Relaxed structures from a DFT study of interstitial C near the interface of SiO2 on 4H-SiC(11-20)

They can include metastable forms and reference structures, such as a clean host or a free molecule. Learned potentials proposed many of the starting structures, and made any amorphous part.

A periodic cell (C161H8O114Si212, charge -2), relaxed in HSE06:
495
Lattice="10.6618 10.0772 0 -10.6618 10.0772 0 0.455 0.5969 26.1351" pbc="T T T"
C -2.548 12.186 0.538
C 8.119 12.188 0.529
C 4.561 7.07 0.645
C -4.235 9.515 0.62
C 6.434 9.514 0.601
Si -7.847 10.22 0.631
Si 2.812 10.224 0.594
C -7.826 12.144 0.591
C 2.836 12.151 0.573
Si 4.582 5.182 0.728
C -6.097 7.071 0.664
C -0.602 7.217 0.75
Si -4.305 7.616 0.677
Si 6.357 7.614 0.664
C 1.088 9.512 0.744
Si -2.535 10.281 0.732
Si 8.135 10.28 0.717
Si 4.584 15.26 0.734
C -0.597 17.29 0.741
Si 1.035 2.63 0.779
C 0.946 4.526 0.787
C -4.312 4.592 0.83
Si -0.728 5.348 0.804
C -9.566 9.504 0.751
Si 1.036 12.707 0.779
Si -4.321 12.797 0.783
Si 6.344 12.799 0.775
C 0.947 14.602 0.791
C -4.316 14.666 0.831
Si -0.727 15.42 0.805
Si 1.186 7.668 0.899
Si 1.189 17.737 0.901
Si -1.628 2.723 2.145
C 3.689 9.61 2.136
Si 5.464 10.216 2.146
Si 0.145 0.162 2.226
C 3.694 4.541 2.239
C -3.379 7.103 2.229
C 7.288 7.097 2.214
Si 3.735 7.709 2.238
Si -1.603 7.767 2.248
C -6.971 9.607 2.196
C -1.638 9.653 2.237
C 9.036 9.65 2.22
Si -5.199 10.217 2.171
Si 0.138 10.242 2.23
C 5.474 12.106 2.248
Si -6.953 12.735 2.191
Si 3.709 12.738 2.179
Si -1.629 12.798 2.153
C 3.699 14.624 2.244
Si -1.6 17.84 2.237
C 0.133 2.047 2.263
C -1.622 4.616 2.277
Si -3.401 5.219 2.323
Si 1.924 5.158 2.297
Si -6.928 7.703 2.26
C -5.189 12.104 2.263
C 0.128 12.125 2.264
C -1.623 14.688 2.28
Si 1.925 15.228 2.304
Si -3.4 15.293 2.321
C 1.997 7.028 2.374
C 1.999 17.099 2.378
C 4.63 7.082 3.749
C -4.292 9.61 3.73
C 6.381 9.607 3.694
Si -7.844 10.231 3.75
Si 2.82 10.24 3.689
C -7.856 12.122 3.734
C 2.805 12.132 3.708
C -2.519 12.157 3.726
C 8.148 12.16 3.712
Si 1.028 2.674 3.796
C -4.301 4.567 3.815
C 1.028 4.556 3.82
Si -0.74 5.211 3.816
Si 4.589 5.189 3.779
C -6.037 7.095 3.779
C -0.733 7.112 3.789
Si -4.271 7.726 3.776
Si 1.052 7.719 3.833
Si 6.395 7.725 3.758
C -9.61 9.599 3.756
C 1.039 9.606 3.758
Si -2.52 10.265 3.774
Si 8.146 10.264 3.75
Si -4.3 12.748 3.791
Si 1.027 12.745 3.803
Si 6.361 12.75 3.781
C -4.303 14.636 3.816
C 1.028 14.629 3.826
Si -0.736 15.28 3.818
Si 4.589 15.27 3.796
C -0.728 17.181 3.779
Si 1.051 17.786 3.831
C 3.709 9.599 5.159
C 0.146 2.054 5.317
Si -1.628 2.692 5.286
C 3.691 4.546 5.302
C -1.635 4.58 5.33
Si -3.416 5.207 5.343
Si 1.924 5.199 5.344
C -3.398 7.104 5.314
C 7.276 7.091 5.293
Si -6.953 7.707 5.322
Si -1.626 7.73 5.329
Si 3.719 7.722 5.285
C -6.963 9.602 5.295
C -1.633 9.619 5.309
C 9.059 9.62 5.27
Si -10.504 10.239 5.297
Si -5.188 10.233 5.293
Si 0.155 10.239 5.326
Si 5.484 10.234 5.26
C -5.19 12.124 5.317
C 0.133 12.127 5.329
C 5.477 12.134 5.297
Si -6.971 12.743 5.289
Si -1.631 12.76 5.302
Si 3.694 12.758 5.281
C -1.632 14.647 5.336
C 3.698 14.649 5.316
Si -3.406 15.276 5.338
Si -1.623 17.807 5.31
C 1.936 7.094 5.351
Si 1.925 15.266 5.355
C 1.929 17.167 5.354
Si 2.836 10.21 6.744
Si 4.597 5.169 6.827
C 4.623 7.023 6.776
Si 6.37 7.736 6.82
C -9.636 9.611 6.847
C -4.303 9.608 6.838
C 6.444 9.613 6.76
Si -7.86 10.236 6.839
Si 8.164 10.252 6.8
C -7.863 12.131 6.83
C -2.526 12.133 6.844
C 2.792 12.11 6.75
C 8.153 12.147 6.812
Si 6.366 12.771 6.839
Si 1.021 2.683 6.861
C -4.303 4.583 6.86
C 1.025 4.57 6.872
Si -0.75 5.209 6.867
C -6.075 7.083 6.851
C -0.74 7.104 6.862
Si -4.305 7.715 6.851
Si 1.046 7.73 6.883
C 1.039 9.607 6.869
Si -2.519 10.241 6.856
Si -4.3 12.748 6.858
Si 1.049 12.748 6.869
C -4.294 14.627 6.861
C 1.028 14.642 6.88
Si 4.558 15.236 6.9
Si -0.741 15.28 6.871
C -0.746 17.18 6.853
Si 1.032 17.795 6.877
C 3.925 9.372 7.924
Si 3.731 7.643 8.301
Si 5.484 10.234 8.319
C 5.538 12.136 8.345
C 0.124 2.066 8.4
Si -1.658 2.687 8.377
C -1.645 4.577 8.393
C 3.689 4.572 8.382
Si -3.427 5.203 8.399
Si 1.908 5.208 8.409
C -3.411 7.103 8.387
C 1.917 7.099 8.417
C 7.238 7.106 8.372
Si -6.972 7.708 8.381
Si -1.635 7.734 8.396
C -6.98 9.607 8.378
C -1.634 9.624 8.397
C 9.01 9.627 8.368
Si -5.206 10.239 8.379
Si 10.784 10.249 8.385
Si 0.169 10.263 8.427
C -5.206 12.135 8.392
C 0.138 12.157 8.431
Si -6.983 12.762 8.372
Si -1.64 12.766 8.394
C 3.676 14.588 8.413
C -1.649 14.659 8.396
Si -3.423 15.288 8.392
Si 1.939 15.253 8.419
C 1.912 17.173 8.405
Si -1.652 17.817 8.379
Si 3.634 12.338 8.464
C 3.497 10.461 8.806
Si 1.002 2.691 9.945
C -4.316 4.575 9.936
C 1.018 4.575 9.946
Si -0.759 5.212 9.923
Si 4.57 5.212 9.928
C -6.08 7.093 9.908
C -0.75 7.105 9.932
C 4.565 7.103 9.908
Si -4.311 7.723 9.916
Si 6.336 7.741 9.901
C -9.66 9.626 9.928
C -4.327 9.618 9.922
C 6.31 9.615 9.911
Si -7.882 10.243 9.911
Si -2.549 10.25 9.927
Si 8.088 10.251 9.901
C -7.885 12.137 9.898
C -2.554 12.148 9.933
C 8.109 12.145 9.921
Si -4.328 12.77 9.935
Si 6.319 12.759 9.908
C -4.317 14.658 9.932
Si -0.773 15.316 9.925
Si 4.553 15.252 9.912
C -0.765 17.204 9.919
Si 1.017 17.808 9.926
Si 1.022 7.744 9.953
C 0.92 9.62 10.031
Si 0.945 12.838 10.015
C 0.983 14.708 9.961
C 2.649 12.289 10.132
Si 2.604 10.406 10.25
C -3.401 7.108 11.449
C 7.253 7.117 11.439
Si -6.97 7.716 11.426
Si 3.669 7.734 11.442
C 8.979 9.635 11.444
Si 5.369 10.273 11.43
Si -7.011 12.764 11.428
Si -1.641 17.828 11.45
C 0.093 2.087 11.507
Si -1.68 2.696 11.452
C -1.645 4.585 11.457
C 3.677 4.567 11.462
Si -3.429 5.209 11.461
Si 1.911 5.218 11.478
C 1.905 7.106 11.48
Si -1.634 7.742 11.464
C -7 9.611 11.454
C -1.715 9.627 11.492
Si -5.237 10.259 11.452
Si 0.042 10.271 11.531
Si 10.757 10.265 11.462
C -5.236 12.152 11.479
C 5.4 12.166 11.475
Si -1.702 12.785 11.485
Si 3.628 12.829 11.53
C -1.658 14.674 11.461
C 3.686 14.694 11.506
Si -3.43 15.301 11.463
Si 1.911 15.307 11.487
C 1.912 17.2 11.466
C 3.618 9.605 11.611
C 0.046 12.175 11.565
C 4.624 7.047 12.909
C -6.026 7.065 12.913
Si 6.353 7.762 12.943
C -7.95 12.121 12.907
C -4.303 4.583 13.028
Si -0.733 5.241 12.965
Si 4.574 5.174 13.002
C -0.729 7.124 13.011
Si -4.297 7.757 12.952
Si 1.05 7.763 13.024
C -4.392 9.645 12.998
C 6.266 9.651 12.981
Si -7.92 10.242 12.98
Si -2.62 10.24 13.011
Si 8.046 10.239 12.969
C -2.622 12.138 13.018
C 2.702 12.131 13.016
C 8.059 12.137 12.988
Si -4.367 12.777 13.039
Si 6.299 12.772 13.023
C -4.311 14.659 13.018
Si -0.735 15.324 12.967
Si 4.585 15.271 13.022
C -0.729 17.206 12.995
Si 1.052 17.836 13.004
C 0.975 19.71 13.002
Si 0.994 2.732 13.052
C 1.06 4.63 13.051
C 0.955 9.638 13.058
Si 2.728 10.249 13.111
Si 0.983 12.815 13.096
C 1.057 14.716 13.065
Si -1.71 2.741 14.43
Si -6.825 7.707 14.399
Si 3.839 7.7 14.409
C 8.96 9.573 14.45
Si -7.125 12.686 14.428
C -1.646 4.622 14.476
Si -3.395 5.319 14.493
C -3.422 7.179 14.5
C 2.055 7.223 14.547
C 7.24 7.177 14.49
Si -1.664 7.715 14.527
C -6.98 9.546 14.489
C -1.71 9.571 14.496
Si -0.003 10.232 14.545
Si 10.667 10.231 14.495
Si 3.554 12.7 14.503
Si -1.721 12.827 14.454
C -1.651 14.707 14.479
Si -3.402 15.396 14.487
C 2.053 17.306 14.532
Si -1.664 17.796 14.509
C 0.036 2.05 14.582
C 3.698 4.51 14.587
Si 1.969 5.341 14.593
C 3.683 9.54 14.581
Si -5.253 10.239 14.576
Si 5.424 10.238 14.585
C -5.342 12.134 14.566
C 0.018 12.133 14.62
C 5.343 12.14 14.573
C 3.712 14.609 14.613
Si 1.972 15.426 14.602
H -2.214 9.933 15.399
H 8.466 9.948 15.353
H -7.822 12.18 15.627
O -5.929 7.297 15.742
O 4.751 7.267 15.737
O 0.939 5.072 15.822
O -7.644 9.509 15.793
O -4.493 9.489 15.832
O 6.193 9.479 15.833
H 2.921 12.224 15.751
O 0.936 15.164 15.832
O -0.986 17.025 15.841
O -4.239 5.057 15.872
Si -0.666 5.327 15.903
O -0.988 6.933 15.854
O 3.071 9.441 15.909
O 0.556 9.485 15.887
O -5.215 12.784 15.862
O 5.504 12.812 15.857
O -4.253 15.1 15.851
Si -0.67 15.418 15.904
Si 1.753 18.509 15.947
O 0.524 19.557 15.853
O 0.319 2.448 15.97
Si -4.39 7.844 15.963
Si 6.281 7.835 15.96
Si 1.764 8.41 15.986
O 8.442 12.428 15.961
O -2.244 12.456 15.985
O 0.3 12.538 16.006
Si -5.695 14.372 15.975
Si 4.988 14.391 15.988
Si -0.986 2.824 16.924
Si -1.008 12.927 16.948
O -1.073 4.439 17.211
O -1.085 14.544 17.22
O 1.647 17.72 17.345
O 4.348 4.607 17.424
O -3.742 7.525 17.425
O 6.926 7.509 17.422
O 1.611 7.597 17.367
O 4.357 14.693 17.434
O -0.971 2.093 18.332
O -1 12.193 18.352
Si -3.513 8.139 18.913
Si 7.147 8.134 18.907
Si 1.714 17.887 18.941
Si 1.701 7.795 18.958
O -2.072 8.89 18.988
O 8.587 8.889 18.982
Si -6.124 14.357 18.981
Si 4.545 14.359 18.988
O -7.372 8.045 19.23
O 3.278 8.042 19.225
O -4.82 9.065 19.166
O 5.833 9.054 19.154
O -6.664 12.89 19.294
O 4.018 12.885 19.291
O 0.611 19.006 19.349
O 0.61 8.925 19.366
O -4.565 14.408 19.374
O 6.105 14.423 19.374
O -6.966 10.438 19.619
O 3.688 10.436 19.624
O 1.384 16.566 19.827
Si -1.343 2.135 19.896
O 3.715 5.319 19.877
O 1.374 6.481 19.854
Si -6.273 9.032 19.863
Si 4.381 9.027 19.855
Si -1.356 12.214 19.919
O 3.716 15.388 19.889
Si -0.844 9.226 20.009
Si -0.842 19.302 19.998
O -3.471 7.088 20.133
O 7.193 7.087 20.128
O 7.771 12.563 20.131
O -2.905 12.55 20.165
O 1.717 2.002 20.27
Si -7.357 11.827 20.256
Si 3.307 11.831 20.252
O 1.722 12.105 20.263
O 9.675 10.757 20.447
O -0.984 10.759 20.455
Si 6.876 13.791 20.647
O -0.489 3.212 20.736
Si -3.799 13.788 20.657
Si 2.451 5.709 20.793
O -0.497 13.292 20.752
Si 2.448 15.799 20.788
Si 0.99 2.987 21.322
O -2.926 4.886 21.329
Si 0.99 13.079 21.322
O -2.93 14.96 21.326
O 1.739 4.41 21.411
O -0.941 8.433 21.402
O -6.088 8.667 21.424
O 4.569 8.657 21.415
O 1.721 14.511 21.412
O -0.93 18.509 21.392
Si -3.493 6.37 21.579
Si -3.488 16.448 21.575
O -6.92 11.853 21.805
O 3.741 11.862 21.803
O -4.853 13.333 21.767
O 5.824 13.323 21.753
O 3.017 6.611 22.014
O 3.012 16.705 22.009
O -5.012 6.381 22.147
O 5.656 6.379 22.144
Si -6.262 7.381 22.388
Si 4.402 7.373 22.381
O -2.561 7.024 22.721
Si -5.648 12.288 22.682
Si 5.017 12.293 22.675
O -2.551 17.103 22.712
O 1.019 2.311 22.799
Si -1.674 8.365 22.832
O 1.027 12.398 22.796
Si -1.665 18.445 22.822
O -4.736 11.017 23.007
O 5.924 11.018 22.999
O 8.006 9.594 23.134
O -2.665 9.59 23.15
O -6.259 7.886 23.914
O 4.4 7.875 23.906
Si 7.213 10.75 23.938
O 8.099 12.109 23.947
O -0.532 8.277 23.978
Si -3.452 10.749 23.953
O -2.562 12.104 23.957
O -6.126 12.974 24.046
O 4.541 12.996 24.032
O -0.522 18.358 23.969
O -0.605 3.772 24.068
O -0.609 13.848 24.066
Si 0.872 3.135 24.182
Si 0.873 13.22 24.18
O 2.237 4.017 24.357
O 2.236 14.108 24.351
O -3.047 4.562 24.455
O -3.05 14.631 24.459
Si -1.999 3.305 24.775
Si -1.998 13.379 24.78
Si 3.649 3.658 25.142
Si 3.649 13.747 25.133
Si -6.69 8.34 25.394
Si 3.963 8.341 25.378
Si -0.356 8.971 25.423
O 3.863 9.978 25.444
O -4.168 10.473 25.404
O 6.498 10.465 25.385
Si -0.346 19.048 25.416
O 4.334 5.081 25.541
Si -2.877 5.786 25.533
O -3.198 7.406 25.482
O 7.464 7.398 25.471
O 0.965 9.948 25.54
O -6.777 9.977 25.49
O -1.511 10.103 25.542
O 9.165 10.107 25.526
O 4.335 15.169 25.543
Si -2.878 15.858 25.533
O 0.98 20.022 25.544
O 0.779 2.446 25.644
O 0.778 12.53 25.64
O -1.269 5.641 25.7
O 2.477 7.737 25.711
H -4.635 12.964 25.748
H 6.037 12.972 25.732
O -1.271 15.709 25.705
O 2.485 17.812 25.714
H 1.926 5.523 26.053
H 1.928 15.6 26.059
